Relaxed surfaces of CdCl3OFH4 (C2/m)

Miller indices refer to the conventional cell with roughly a = 6.9 Å, b = 4.0 Å, c = 23.0 Å, beta = 94.0°. A slab's termination, or an adsorbate's site, needn't be the most stable one. Unless it was free, the lattice is the bulk crystal's, which may come from another functional.

A (001) slab (2 Cd, 6 Cl, 2 F, 8 H and 2 O atoms), relaxed in r2SCAN+rVV10:
20
Lattice="3.9592 0 0 -1.9387 3.4521 0 0 0 33.8105" pbc="T T F"
Cl 0.228 2.184 7.156
H 1.236 1.594 7.704
F 1.967 1.166 9.577
H 0.82 0.485 10.017
H 3.119 0.492 9.994
H 2 2.499 10.017
O 3.944 0.009 10.363
Cl 0.034 2.297 12.738
Cd -1.932 3.448 14.092
Cl 2.001 1.146 15.456
Cl 0.019 2.306 18.355
Cd 3.952 0.004 19.719
Cl 1.986 1.155 21.072
O -1.923 3.443 23.448
H 0.021 0.953 23.794
H -1.098 2.96 23.816
H 1.2 2.967 23.794
F 0.054 2.286 24.233
H 0.785 1.858 26.107
Cl 1.792 1.268 26.654

A (001) slab (2 Cd, 6 Cl, 2 F, 8 H and 2 O atoms), relaxed in r2SCAN+rVV10:
20
Lattice="3.9592 0 0 -1.9387 3.4521 0 0 0 33.8984" pbc="T T F"
Cl 0.43 2.065 7.189
Cd -1.535 3.216 8.556
Cl 2.397 0.914 9.906
O -1.52 3.207 12.274
H 0.424 0.717 12.621
H -0.695 2.724 12.643
H 1.603 2.731 12.621
F 0.457 2.05 13.062
H 1.193 1.619 14.935
Cl 2.21 1.024 15.462
Cl 0.222 2.187 18.436
H 1.239 1.592 18.963
F 1.975 1.161 20.837
H 0.829 0.48 21.278
H 3.127 0.487 21.256
H 2.008 2.494 21.278
O 3.952 0.004 21.624
Cl 0.035 2.297 23.992
Cd -1.931 3.448 25.343
Cl 2.002 1.146 26.709

A (100) slab (8 Cd, 24 Cl, 8 F, 32 H and 8 O atoms), relaxed in r2SCAN+rVV10 with the first 32 atoms held:
80
Lattice="3.9999 0 0 0 22.4094 0 0 0 27.0651" pbc="T T F"
F 2 15.073 10.862
H 0.833 15.527 11.498
H 3.167 15.527 11.498
O 0 6.526 11.677
Cd 0 2.807 11.773
H 2 13.218 11.755
H 2 9.192 11.894
Cd 0 19.602 11.876
O 0 15.883 11.972
H 0.833 6.882 12.151
H 3.167 6.882 12.151
F 2 7.337 12.787
Cl 2 1.467 12.942
Cl 2 12.716 12.944
H 0 15.536 12.935
Cl 2 18.275 13.043
Cl 0 4.208 14.022
H 2 6.946 14.13
Cl 0 9.766 14.121
Cl 0 21.015 14.123
F 0 15.145 14.279
H 1.167 15.6 14.914
H 2.833 15.6 14.914
O 2 6.599 15.093
Cd 2 2.88 15.19
H 0 13.29 15.171
H 0 9.265 15.31
Cd 2 19.675 15.292
O 2 15.956 15.388
H 1.167 6.955 15.567
H 2.833 6.955 15.567
F 0 7.409 16.203
Cl 0 3.736 7.154
Cl 0 20.562 7.279
Cl 0 9.926 7.414
F 0 14.502 7.65
H 2 8.411 7.913
O 2 7.444 8.028
H 1.162 15.183 8.037
H 2.838 15.183 8.037
H 0 10.888 8.327
O 2 15.643 8.428
Cd 2 2.913 8.476
H 1.141 7.177 8.556
H 2.859 7.177 8.556
H 0 13.426 8.584
Cd 2 19.712 8.599
F 0 6.799 9.223
H 2 15.442 9.422
Cl 0 1.398 9.589
Cl 0 12.495 9.594
Cl 0 18.193 9.683
Cl 2 4.227 10.696
H 0 6.717 10.681
Cl 2 9.629 10.68
Cl 2 21.023 10.818
Cl 0 1.459 16.247
Cl 0 12.853 16.385
H 2 15.765 16.384
Cl 0 18.255 16.369
Cl 2 4.289 17.382
Cl 2 9.987 17.471
Cl 2 21.084 17.476
H 0 7.041 17.643
F 2 15.683 17.842
Cd 0 2.77 18.467
H 2 9.056 18.481
H 0.859 15.305 18.509
H 3.141 15.305 18.509
O 0 6.839 18.637
Cd 0 19.57 18.589
H 2 11.594 18.738
H 0.838 7.3 19.028
H 3.162 7.3 19.028
O 0 15.038 19.037
H 0 14.071 19.153
F 2 7.98 19.415
Cl 2 12.557 19.651
Cl 2 1.921 19.786
Cl 2 18.746 19.911

A (001) slab (4 Cd, 12 Cl, 4 F, 16 H and 4 O atoms), relaxed in r2SCAN+rVV10 with the first 20 atoms held:
40
Lattice="3.9592 0 0 -1.9387 3.4521 0 0 0 56.2149" pbc="T T F"
Cl 0.019 2.306 18.348
Cd 3.952 0.004 19.713
Cl 1.986 1.155 21.065
O -1.931 3.448 23.433
H 0.013 0.958 23.779
H -1.107 2.965 23.801
H 1.192 2.972 23.779
F 0.045 2.291 24.22
H 0.782 1.86 26.094
Cl 1.798 1.265 26.621
Cl -0.189 2.428 29.594
H 0.827 1.833 30.121
F 1.564 1.402 31.995
H 0.417 0.721 32.436
H 2.716 0.728 32.414
H 1.596 2.735 32.436
O 3.54 0.245 32.782
Cl -0.377 2.538 35.15
Cd 3.555 0.236 36.502
Cl 1.59 1.387 37.867
Cl 0.228 2.184 7.156
H 1.236 1.594 7.704
F 1.967 1.166 9.577
H 0.82 0.485 10.017
H 3.119 0.492 9.994
H 2 2.499 10.017
O 3.944 0.009 10.363
Cl 0.034 2.297 12.738
Cd -1.932 3.448 14.092
Cl 2.001 1.146 15.456
Cl -0.392 2.547 40.759
Cd 3.541 0.245 42.123
Cl 1.575 1.396 43.476
O 3.563 0.232 45.852
H -0.391 1.193 46.198
H -1.51 3.201 46.221
H 0.789 3.208 46.198
F -0.358 2.527 46.637
H 0.373 2.099 48.511
Cl 1.381 1.509 49.059
